Relaxed structures from a DFT study of these cases:
- an O vacancy near the interface of amorphous Al2O3 on amorphous InGa3Zn2O8
- an O vacancy with added 2 H near the interface of amorphous Al2O3 on amorphous InGa3Zn2O8

They can include metastable forms and reference structures, such as a clean host or a free molecule. Learned potentials proposed many of the starting structures, and made any amorphous part.

A periodic cell (Al52Ga30H2In10O157Zn20, charge +4), relaxed in r2SCAN:
271
Lattice="11 0 0 0 11 0 0 0 25.3497" pbc="T T T"
Al 0.395 0.933 0.006
O 7.735 9.432 0.215
O 10.904 9.846 0.32
Ga 8.292 4.135 0.363
O 5.479 7.06 0.414
In 2.623 3.671 0.647
Zn 7.278 0.382 0.694
Zn 3.559 0.492 0.716
Ga 5.485 5.223 1.06
Ga 3.337 7.187 1.084
O 5.673 3.243 1.236
O 8.967 5.682 1.151
O 1.51 7.603 1.18
Ga 9.277 9.306 1.187
O 3.624 5.329 1.308
In 0.01 6.234 1.496
O 8.913 3.013 1.656
Zn 1.309 9.461 1.742
O 3.164 9.903 1.663
O 0.249 1.034 1.799
O 3.052 2.046 1.778
Zn 10.81 2.898 1.89
O 6.065 0.369 2.237
O 0.906 4.425 2.245
O 8.785 10.759 2.211
O 9.803 7.91 2.28
Ga 5.907 2.13 2.655
O 6.014 5.639 2.826
Zn 8.183 6.467 2.822
O 3.905 7.708 2.792
O 7.19 8.132 2.96
Ga 10.205 0.4 3.254
Zn 8.593 3.72 3.402
Ga 3.721 9.74 3.406
Ga 5.604 7.435 3.518
O 0.317 9.839 3.527
Ga 2.834 1.938 3.573
In 7.147 10.135 3.587
O 0.766 6.663 3.729
O 7.221 2.45 3.912
O 4.588 2.622 3.919
Zn 4.779 4.677 3.967
Ga 10.622 8.115 3.98
Ga 1.248 4.734 4.074
O 2.882 0.248 4.153
O 9.946 1.972 4.259
O 8.652 5.334 4.334
Zn 2.649 7.073 4.3
O 5.306 9.529 4.328
O 1.694 2.896 4.58
O 3.029 5.207 4.633
O 8.705 10.735 4.892
O 2.834 8.819 5.013
Zn 1.54 10.32 5.11
Ga 8.244 1.555 5.223
O 5.133 7.161 5.286
Ga 5.453 2.465 5.598
O 5.896 4.271 5.64
O 9.939 8.011 5.627
O 0.454 4.696 5.782
Zn 10.62 2.918 5.938
O 6.552 1.034 5.966
Ga 4.465 8.78 6.035
In 7.772 5.048 6.268
O 8.658 2.884 6.506
Zn 4.76 5.787 6.524
In 2.361 3.853 6.562
Zn 10.714 6.342 6.58
O 0.477 10.314 6.646
O 4.003 2.458 6.736
In 9.112 9.629 6.714
O 4.451 10.419 6.954
O 7.079 9.19 7.171
O 0.914 2.443 7.44
O 1.314 7.105 7.366
Ga 6.223 10.797 7.375
O 9.197 5.737 7.515
O 3.488 5.111 7.74
O 6.308 5.982 7.709
Ga 0.816 8.77 7.746
Zn 1.486 0.563 7.774
O 4.168 8.052 7.854
O 8.9 0.3 8.075
Ga 4.436 1.981 8.452
In 8.064 2.23 8.521
O 10.097 8.878 8.481
O 6.134 1.234 8.607
Zn 2.814 6.713 8.665
Ga 3.824 9.83 8.703
In 6.186 7.859 8.77
O 1.97 9.648 8.822
O 3.162 0.789 8.908
Ga 5.593 4.852 9.097
Ga 0.407 2.752 9.236
O 7.22 4.011 9.227
Zn 8.863 5.125 9.294
O 9.691 3.237 9.525
O 5.526 9.794 9.527
O 0.268 0.908 9.743
O 4.548 3.355 9.658
O 1.649 4 9.786
Ga 9.623 10.946 9.781
Ga 9.497 7.952 9.939
O 4.922 6.335 9.989
O 7.767 7.409 10.015
Zn 1.922 0.119 10.38
O 10.052 6.275 10.413
Zn 6.338 0.279 10.516
O 8.229 1.024 10.547
O 2.068 7.006 10.526
Ga 3.114 3.419 10.8
O 9.838 9.51 11.002
In 0.783 5.458 11.136
O 3.058 9.842 11.22
O 2.5 1.827 11.513
In 9.168 2.609 11.646
Zn 7.919 6.337 11.732
Ga 4.534 6.389 11.776
Ga 2.229 8.342 11.807
O 5.383 1.064 12.011
O 0.03 3.562 11.955
O 3.565 4.735 12.026
O 8.275 4.488 12.152
Zn 3.741 0.216 12.435
O 6.157 6.896 12.469
O 10.353 1.124 12.825
Ga 1.13 1.616 12.785
Ga 9.924 9.133 12.845
O 3.533 7.521 12.891
O 8.593 7.838 12.999
O 0.717 8.379 12.973
O 0.711 5.681 13.268
O 2.063 0.123 13.449
Ga 6.241 1.883 13.373
Ga 6.833 8.272 13.537
O 8.085 2.154 13.621
O 6.025 3.692 13.661
Al 0.105 4.101 13.654
Zn 4.151 4.145 13.725
Al 7.857 4.111 13.819
O 6.641 10.063 13.756
O 1.332 2.902 14.062
Al 0.806 7.105 14.245
O 9.799 10.053 14.438
Ga 9.515 0.962 14.563
O 9.61 4.099 14.596
Al 3.815 7.532 14.681
O 7.551 5.616 14.807
O 4.272 5.746 14.967
O 5.579 1.386 15.091
O 5.807 7.659 15.092
O 3.471 9.307 15.064
Al 2.128 10.518 15.067
O 2.193 6.848 15.266
O 10.451 7.308 15.32
Al 6.554 10.879 15.284
O 3.363 3.465 15.479
Al 5.93 5.845 15.603
Al 8.884 6.518 15.638
Al 1.546 2.545 15.809
O 8.144 0.417 15.885
O 10.627 1.946 15.902
Al 2.673 5.175 15.852
Al 10.059 9.014 15.93
O 2.389 0.988 16.028
O 8.352 8.217 16.032
O 0.835 9.671 15.969
Al 4.89 2.744 16.113
O 0.954 4.329 16.128
Al 9.896 3.595 16.354
O 5.887 4.187 16.459
O 5.857 9.846 16.513
Al 6.699 8.249 16.704
Al 4.198 9.36 16.682
O 8.203 2.941 16.926
O 9.102 5.255 16.93
O 6.774 6.42 17.19
O 4.235 7.703 17.185
Al 7.411 4.498 17.304
Al 8.114 1.272 17.427
O 4.476 2.04 17.642
O 2.755 5.318 17.63
O 3.125 10.256 17.649
Al 1.368 9.69 17.659
O 1.7 2.583 17.832
Al 2.882 1.091 17.884
O 10.296 9.109 17.932
Al 1.198 4.402 18.032
O 10.45 3.514 18.19
Al 2.998 6.975 18.154
O 6.686 0.688 18.305
O 1.587 8.062 18.271
O 9.532 0.847 18.416
O 7.037 8.618 18.438
O 1.067 0.22 18.524
Al 0.089 1.828 18.493
O 0.229 5.828 18.509
Al 9.573 5.14 18.85
Al 7.367 6.9 18.904
Al 10.896 7.528 18.88
O 7.653 4.838 19.047
Al 5.32 1.666 19.18
O 9.132 6.962 19.181
Al 9.621 10.246 19.182
Al 6.571 10.134 19.304
O 3.589 1.009 19.648
O 3.216 6.777 19.914
O 6.067 6.435 20.092
O 6.178 2.938 20.195
O 5.208 9.254 20.169
O 8.146 10.277 20.166
O 0.54 1.791 20.281
O 1.623 4.433 20.324
Al 1.164 0.071 20.374
O 2.461 9.802 20.443
Al 6.402 4.694 20.481
O 10.735 9.976 20.509
O 5.813 0.537 20.58
O 9.876 4.768 20.586
O 0.601 7.438 20.607
Al 4.107 10.61 20.698
Al 2.344 8.088 20.807
Al 2.984 5.397 20.973
Al 0.285 5.734 21.225
Al 5.476 7.734 21.166
Al 1.201 2.996 21.307
O 4.368 4.478 21.431
Al 6.674 1.774 21.603
O 7.197 8.275 21.735
Al 7.862 9.932 21.843
Al 9.091 4.034 21.999
O 7.449 4.884 22.009
O 3.756 8.133 21.963
O 8.381 2.34 22.057
O 1.069 0.044 22.235
O 2.551 2.388 22.335
O 1.85 6.009 22.283
Al 10.997 9.607 22.288
O 0.077 3.797 22.435
O 3.966 10.982 22.52
O 9.88 6.358 22.554
Al 4.095 3.26 22.675
Al 8.598 7.633 22.658
O 9.292 9.269 22.677
O 6.99 0.137 22.771
O 5.431 6.596 22.8
O 5.648 2.457 22.886
Al 2.428 0.705 23.074
Al 6.74 5.678 23.44
O 0.766 8.453 23.359
H 10.218 6.292 23.475
Al 4.362 7.754 23.56
Al 5.401 10.815 23.57
Al 8.735 1.939 23.778
Al 1.508 6.945 23.81
O 9.232 3.809 24.053
O 7.732 7.057 24.076
O 5.44 9.094 24.076
Al 0.021 4.045 24.164
O 10.065 1.017 24.252
O 4.035 3.485 24.432
O 3.074 7.216 24.548
O 0.476 5.697 24.648
O 2.03 0.57 24.753
Al 5.686 2.611 24.804
O 7.44 2.004 24.945
O 6.629 4.619 24.855
H 0.191 9.291 24.895
O 5.135 0.833 24.972
Al 6.655 8.162 25.057
O 0.765 2.925 25.258

A periodic cell (Al52Ga30H2In10O157Zn20, charge +4), relaxed in r2SCAN:
271
Lattice="11 0 0 0 11 0 0 0 25.3497" pbc="T T T"
O 7.666 9.427 0.21
Ga 8.095 3.859 0.319
H 8.549 6.266 0.292
O 10.873 9.797 0.29
O 5.41 7.091 0.456
Zn 7.151 0.346 0.624
In 2.532 3.711 0.61
Zn 3.529 0.541 0.687
O 8.783 5.633 1.004
Ga 3.372 7.194 1.034
Ga 5.456 5.226 1.06
Ga 9.247 9.297 1.147
O 5.772 3.252 1.237
O 1.568 7.655 1.202
O 3.603 5.319 1.312
In 0.122 6.25 1.502
O 3.18 9.944 1.64
O 8.928 3.076 1.713
Zn 1.318 9.518 1.696
O 0.238 0.983 1.784
O 3.06 2.104 1.757
Zn 10.813 2.852 1.864
O 6.055 0.374 2.242
O 9.766 7.816 2.197
O 8.773 10.717 2.211
O 0.856 4.412 2.26
Ga 5.911 2.13 2.667
O 6.009 5.652 2.822
O 3.893 7.724 2.779
Zn 8.129 6.452 2.892
O 7.186 8.13 2.968
Ga 10.185 0.373 3.246
Ga 3.711 9.745 3.385
Ga 2.834 1.942 3.55
Zn 8.619 3.672 3.481
Ga 5.579 7.462 3.518
O 0.288 9.8 3.494
In 7.14 10.139 3.586
O 0.751 6.651 3.703
O 7.213 2.426 3.942
O 4.588 2.624 3.916
Ga 10.588 8.091 3.935
Zn 4.774 4.684 3.968
O 2.848 0.248 4.122
Ga 1.243 4.718 4.08
O 9.939 1.955 4.257
O 8.668 5.325 4.338
Zn 2.639 7.08 4.27
O 5.295 9.53 4.314
O 1.698 2.89 4.576
O 3.019 5.214 4.615
O 8.706 10.72 4.89
O 2.824 8.822 5.002
Zn 1.514 10.305 5.081
Ga 8.243 1.525 5.251
O 5.119 7.167 5.285
Ga 5.468 2.461 5.594
O 5.902 4.273 5.63
O 9.9 7.986 5.58
O 0.448 4.686 5.782
Zn 10.626 2.901 5.943
O 6.551 1.019 5.985
Ga 4.446 8.785 6.035
In 7.767 5.041 6.291
O 8.666 2.874 6.507
Zn 4.755 5.79 6.52
In 2.363 3.844 6.562
Zn 10.71 6.346 6.564
O 0.459 10.303 6.622
O 4.015 2.464 6.731
In 9.111 9.607 6.709
O 4.448 10.419 6.952
O 7.079 9.179 7.164
O 1.325 7.105 7.324
O 0.921 2.432 7.438
Ga 6.219 10.782 7.404
O 9.207 5.73 7.512
O 3.481 5.113 7.729
O 6.303 5.985 7.702
Ga 0.821 8.763 7.726
Zn 1.478 0.546 7.77
O 4.161 8.057 7.861
O 8.906 0.284 8.083
Ga 4.444 1.986 8.448
O 10.102 8.831 8.447
In 8.075 2.224 8.529
O 6.142 1.244 8.611
Zn 2.808 6.712 8.651
Ga 3.82 9.835 8.71
In 6.189 7.858 8.767
O 1.959 9.669 8.794
O 3.171 0.793 8.904
Ga 5.606 4.855 9.101
Ga 0.421 2.754 9.237
O 7.236 4.018 9.2
Zn 8.882 5.126 9.299
O 9.704 3.239 9.523
O 5.549 9.813 9.494
O 0.276 0.911 9.741
O 4.558 3.363 9.651
O 1.661 4.003 9.778
Ga 9.627 10.962 9.795
Ga 9.505 7.951 9.931
O 4.939 6.338 9.989
O 7.775 7.406 10.006
Zn 1.936 0.136 10.38
O 10.064 6.279 10.411
Zn 6.348 0.292 10.515
O 2.07 7.016 10.507
O 8.239 1.04 10.552
Ga 3.125 3.424 10.798
O 9.853 9.513 10.985
In 0.796 5.464 11.136
O 3.087 9.838 11.179
O 2.512 1.83 11.505
In 9.188 2.624 11.654
Zn 7.93 6.348 11.732
Ga 4.551 6.393 11.777
Ga 2.245 8.348 11.792
O 5.395 1.077 12.003
O 0.048 3.577 11.956
O 3.581 4.741 12.019
O 8.283 4.499 12.146
Zn 3.763 0.209 12.42
O 6.169 6.91 12.466
O 10.368 1.128 12.814
Ga 1.148 1.609 12.785
Ga 9.94 9.144 12.838
O 3.539 7.524 12.884
O 8.605 7.855 12.985
O 0.732 8.384 12.954
O 0.75 5.686 13.265
O 2.079 0.099 13.417
Ga 6.257 1.901 13.364
Ga 6.848 8.283 13.539
O 8.102 2.168 13.611
O 6.043 3.708 13.657
Al 0.14 4.107 13.662
Zn 4.165 4.159 13.725
O 6.649 10.073 13.743
Al 7.881 4.123 13.822
O 1.357 2.893 14.055
Al 0.828 7.116 14.236
O 9.819 10.068 14.43
Ga 9.533 0.98 14.564
O 9.635 4.112 14.585
Al 3.828 7.53 14.68
O 7.571 5.627 14.81
O 4.287 5.755 14.965
Al 2.151 10.516 15.047
O 5.596 1.402 15.076
O 5.827 7.668 15.092
O 3.494 9.307 15.05
O 2.204 6.855 15.27
O 10.467 7.324 15.299
Al 6.566 10.893 15.271
O 3.38 3.473 15.464
Al 5.945 5.857 15.609
Al 8.906 6.532 15.633
Al 1.561 2.543 15.813
Al 2.654 5.163 15.847
O 8.152 0.435 15.869
O 10.647 1.949 15.894
Al 10.079 9.027 15.92
O 2.414 0.984 15.997
O 8.372 8.233 16.018
O 0.863 9.665 15.953
Al 4.913 2.767 16.097
O 0.952 4.32 16.117
Al 9.975 3.633 16.353
O 5.92 4.202 16.459
O 5.876 9.86 16.503
Al 6.725 8.269 16.7
Al 4.219 9.366 16.67
O 8.249 2.963 16.913
O 9.149 5.279 16.926
O 6.808 6.441 17.191
O 4.248 7.711 17.18
Al 7.46 4.515 17.289
Al 8.126 1.295 17.41
O 4.495 2.055 17.614
O 2.787 5.303 17.61
Al 1.396 9.712 17.643
O 3.151 10.268 17.632
O 1.714 2.559 17.796
Al 2.906 1.1 17.865
O 10.304 9.116 17.905
Al 3.003 6.959 18.122
O 10.488 3.523 18.2
Al 1.284 4.372 18.182
O 6.704 0.715 18.307
O 1.621 8.096 18.295
O 9.533 0.84 18.391
O 7.063 8.648 18.436
O 1.075 0.222 18.507
Al 0.094 1.819 18.476
O 0.291 5.857 18.519
Al 9.64 5.144 18.844
Al 10.911 7.556 18.843
Al 7.406 6.93 18.897
O 7.708 4.852 19.036
Al 5.324 1.698 19.162
O 9.171 6.973 19.174
Al 9.603 10.245 19.166
Al 6.588 10.165 19.32
O 3.623 1.031 19.616
O 3.157 6.737 19.879
O 1.752 4.232 20.115
O 6.098 6.459 20.08
O 6.135 2.998 20.181
O 5.238 9.28 20.202
O 8.149 10.274 20.19
O 0.497 1.765 20.269
Al 1.131 0.072 20.367
Al 6.481 4.727 20.434
O 2.477 9.852 20.399
O 10.71 9.989 20.485
O 5.829 0.58 20.583
O 9.957 4.776 20.577
O 0.567 7.59 20.616
Al 2.36 8.13 20.679
Al 4.115 10.649 20.682
Al 2.867 5.345 20.918
Al 5.511 7.744 21.182
Al 1.134 3.015 21.265
Al 0.024 6.031 21.343
O 4.256 4.536 21.532
Al 6.659 1.84 21.583
O 7.218 8.26 21.811
O 3.708 8.121 21.892
Al 7.889 9.911 21.875
O 8.348 2.403 22.029
Al 9.13 4.149 22.047
O 7.423 4.898 21.997
O 1.669 5.919 22.209
Al 0.011 9.513 22.241
O 1.054 10.973 22.23
O 2.486 2.371 22.317
O 3.947 0.004 22.504
O 0.003 3.663 22.474
O 9.77 6.286 22.565
Al 4.018 3.252 22.671
O 9.315 9.247 22.707
O 7.01 0.138 22.798
O 5.425 6.666 22.808
Al 8.644 7.589 22.755
O 5.591 2.447 22.877
Al 2.384 0.7 23.049
Al 6.697 5.686 23.409
O 0.738 8.394 23.386
Al 4.261 7.776 23.494
Al 5.386 10.834 23.533
Al 8.72 1.928 23.704
Al 1.429 6.848 23.779
O 9.176 3.797 24.082
O 5.34 9.112 24.061
Al 10.96 4.039 24.173
O 7.69 7.039 24.176
O 9.987 0.976 24.273
O 3.966 3.414 24.448
O 3.028 7.131 24.486
O 2.003 0.561 24.737
Al 5.627 2.625 24.771
O 6.511 4.615 24.802
O 0.609 5.578 24.79
O 7.433 2.065 24.934
H 0.163 9.239 24.86
O 5.173 0.821 24.982
Al 6.549 8.189 25.032
Al 0.357 0.924 25.323
O 0.691 2.877 25.265

A periodic cell (Al52Ga30H2In10O157Zn20, charge +4), relaxed in r2SCAN:
271
Lattice="11 0 0 0 11 0 0 0 25.3497" pbc="T T T"
Al 0.24 0.613 0.041
Ga 7.917 3.575 0.213
O 7.779 9.31 0.33
O 5.54 7.021 0.439
In 2.51 3.737 0.542
O 10.916 9.865 0.477
Zn 7.123 0.16 0.64
Zn 3.489 0.577 0.679
O 9.149 6.317 0.759
Ga 5.517 5.164 0.998
O 5.887 3.15 1.143
H 8.941 5.402 1.141
Ga 3.509 7.184 1.055
O 3.682 5.284 1.278
Ga 9.367 9.293 1.313
O 1.772 7.665 1.44
In 0.209 6.417 1.547
Zn 1.422 9.537 1.625
O 0.082 1.252 1.726
O 3.116 2.179 1.732
O 8.873 4.002 1.667
O 3.263 10.004 1.691
Zn 10.674 3.1 1.8
O 6.037 0.311 2.25
O 8.787 10.763 2.302
O 0.813 4.569 2.36
O 9.982 7.963 2.495
Ga 5.927 2.07 2.643
O 4.154 7.744 2.731
O 6.119 5.472 2.795
Ga 10.264 0.481 3.233
O 7.345 8.167 3.209
Zn 7.873 4.346 3.376
Ga 3.848 9.859 3.41
Ga 2.85 2.036 3.519
Ga 5.782 7.303 3.455
O 0.493 10.045 3.56
O 7.389 2.509 3.665
In 7.19 10.213 3.687
O 4.65 2.647 3.883
Zn 4.759 4.656 3.943
O 0.945 6.755 3.906
Ga 0.007 8.324 4.047
O 3.012 0.382 4.166
Ga 1.294 4.819 4.159
Zn 2.864 7.133 4.193
Zn 8.613 7.201 4.219
O 10.064 1.983 4.29
O 5.357 9.698 4.44
O 1.782 2.982 4.605
O 3.111 5.261 4.687
O 8.569 5.422 4.72
O 2.894 8.905 4.927
O 8.725 10.829 4.978
Ga 8.321 1.704 5.098
O 5.162 7.209 5.198
Zn 1.696 10.5 5.165
O 9.891 8.063 5.487
Ga 5.383 2.501 5.63
O 5.919 4.265 5.626
O 6.576 1.138 5.831
Zn 10.671 2.921 5.928
O 0.515 4.705 5.875
Ga 4.497 8.833 5.998
Zn 4.756 5.844 6.418
O 8.71 2.872 6.523
In 7.738 4.934 6.628
O 0.542 10.274 6.627
In 2.378 3.856 6.661
Zn 10.755 6.321 6.699
In 9.192 9.717 6.742
O 3.99 2.453 6.798
O 4.457 10.472 6.956
O 7.127 9.274 7.157
Ga 6.241 10.866 7.192
O 1.411 7.089 7.335
O 0.92 2.433 7.489
O 9.249 5.823 7.668
O 6.243 6.121 7.664
O 3.633 5.1 7.779
O 4.177 8.103 7.8
Ga 0.897 8.743 7.754
Zn 1.454 0.55 7.852
O 9.046 0.303 8.157
O 10.15 8.739 8.385
Ga 4.487 1.956 8.505
In 8.09 2.175 8.513
O 6.175 1.178 8.552
Zn 2.904 6.741 8.699
Ga 3.853 9.865 8.704
O 7.159 4.049 8.79
In 6.197 7.92 8.775
O 1.99 9.682 8.828
O 3.195 0.79 8.956
Ga 5.442 4.891 8.951
Ga 0.392 2.768 9.285
Zn 8.867 5.104 9.404
O 9.651 3.232 9.556
O 5.485 9.746 9.62
O 4.594 3.337 9.703
O 0.295 0.933 9.814
O 1.665 4.006 9.78
Ga 9.515 7.917 9.881
Ga 9.645 10.986 9.896
O 4.865 6.353 9.961
O 7.778 7.396 9.986
Zn 1.966 0.14 10.433
Zn 6.34 0.221 10.535
O 10.037 6.279 10.519
O 2.035 7.028 10.503
O 8.202 1.029 10.576
Ga 3.125 3.4 10.816
O 9.858 9.475 10.969
In 0.807 5.462 11.165
O 3.055 9.82 11.245
O 2.505 1.826 11.54
In 9.171 2.592 11.693
Zn 7.931 6.357 11.737
Ga 4.527 6.375 11.765
Ga 2.212 8.33 11.822
O 5.366 1.043 11.997
O 0.023 3.568 11.951
O 3.538 4.736 12.024
O 8.205 4.46 12.082
O 6.147 6.892 12.434
Zn 3.763 0.153 12.485
O 10.345 1.091 12.801
Ga 1.128 1.577 12.799
Ga 9.914 9.095 12.831
O 3.515 7.492 12.885
O 8.56 7.838 12.983
O 0.696 8.35 12.978
O 0.717 5.664 13.285
O 2.052 0.081 13.444
Ga 6.213 1.869 13.364
Ga 6.797 8.255 13.538
O 8.06 2.134 13.606
O 5.993 3.678 13.618
Al 0.112 4.084 13.669
Zn 4.111 4.126 13.735
O 6.579 10.045 13.732
Al 7.818 4.106 13.778
O 1.331 2.872 14.051
Al 0.78 7.087 14.27
O 9.756 10.027 14.412
Ga 9.486 0.927 14.555
O 9.58 4.072 14.55
Al 3.785 7.504 14.677
O 7.512 5.608 14.757
O 4.237 5.721 14.965
O 5.546 1.363 15.074
O 5.76 7.635 15.073
O 3.439 9.275 15.062
Al 2.098 10.486 15.072
O 2.171 6.835 15.277
O 10.401 7.285 15.31
Al 6.51 10.847 15.271
O 3.341 3.442 15.488
Al 5.898 5.818 15.587
Al 8.831 6.495 15.633
O 10.592 1.91 15.849
Al 1.542 2.529 15.808
O 8.104 0.37 15.868
Al 2.646 5.165 15.886
Al 10.006 8.995 15.922
O 0.781 9.66 15.948
O 2.372 0.962 16.009
O 8.296 8.198 15.999
Al 4.851 2.701 16.117
O 0.953 4.299 16.106
Al 9.853 3.543 16.321
O 5.854 4.147 16.423
O 5.813 9.819 16.5
Al 6.651 8.223 16.701
Al 4.158 9.32 16.688
O 8.156 2.878 16.893
O 9.038 5.191 16.881
O 6.741 6.391 17.153
O 4.218 7.676 17.218
Al 7.369 4.432 17.278
Al 8.073 1.217 17.419
O 4.443 1.983 17.641
Al 1.31 9.645 17.645
O 3.068 10.213 17.632
O 2.743 5.308 17.664
O 1.671 2.538 17.811
Al 2.836 1.04 17.875
O 10.239 9.075 17.907
O 10.41 3.448 18.125
Al 1.19 4.358 18.066
Al 2.96 6.983 18.211
O 1.513 8.004 18.178
O 6.657 0.631 18.316
O 9.492 0.797 18.4
O 0.167 5.769 18.382
O 7.016 8.58 18.428
O 1.031 0.186 18.504
Al 0.047 1.788 18.481
Al 9.541 5.076 18.786
Al 10.861 7.447 18.815
Al 7.326 6.847 18.875
O 7.586 4.785 19.008
O 9.085 6.885 19.119
Al 5.269 1.589 19.18
Al 9.589 10.2 19.174
Al 6.558 10.086 19.323
O 3.547 0.928 19.645
O 6.007 6.392 20.05
O 3.128 6.825 19.979
O 6.121 2.883 20.162
O 1.61 4.341 20.203
O 5.195 9.215 20.152
O 8.13 10.214 20.192
O 0.496 1.76 20.26
Al 1.151 0.052 20.354
Al 6.328 4.644 20.419
O 9.876 4.621 20.473
O 0.494 7.322 20.515
O 2.394 9.735 20.464
O 10.711 9.966 20.494
O 5.779 0.487 20.602
Al 4.037 10.514 20.701
Al 2.922 5.341 20.871
Al 5.433 7.691 21.129
Al 2.171 8.054 21.076
Al 0.134 5.716 21.247
Al 1.123 2.991 21.281
O 4.334 4.447 21.372
Al 6.671 1.746 21.544
O 7.219 8.16 21.735
O 7.363 4.832 21.939
Al 7.894 9.805 21.868
O 8.356 2.351 21.991
Al 9.071 4.146 21.975
O 3.802 8.181 21.968
O 1.012 0.079 22.233
O 1.839 5.911 22.222
Al 0.006 9.608 22.242
O 2.503 2.381 22.297
O 0.043 3.815 22.441
O 9.789 6.097 22.472
O 3.908 10.964 22.545
Al 4.054 3.223 22.603
Al 8.692 7.449 22.576
O 9.356 9.114 22.68
O 7.024 0.052 22.777
O 5.379 6.558 22.805
O 1.151 8.381 22.773
O 5.61 2.378 22.852
Al 2.359 0.727 23.081
Al 6.705 5.641 23.351
Al 4.362 7.765 23.541
Al 5.392 10.756 23.502
Al 8.795 1.876 23.632
Al 1.546 6.92 23.684
O 7.746 6.971 24.039
O 9.146 3.757 24.062
Al 10.903 4.292 24.136
O 5.484 9.058 24.089
O 10.037 0.911 24.197
O 3.987 3.381 24.396
O 3.063 7.26 24.545
Al 5.57 2.491 24.712
O 0.577 5.852 24.719
O 1.945 0.635 24.777
O 6.54 4.595 24.76
O 7.477 1.892 24.891
O 5.169 0.733 24.968
Al 6.706 8.108 25.024
H 8.825 6.399 25.179
O 0.632 3.21 25.279
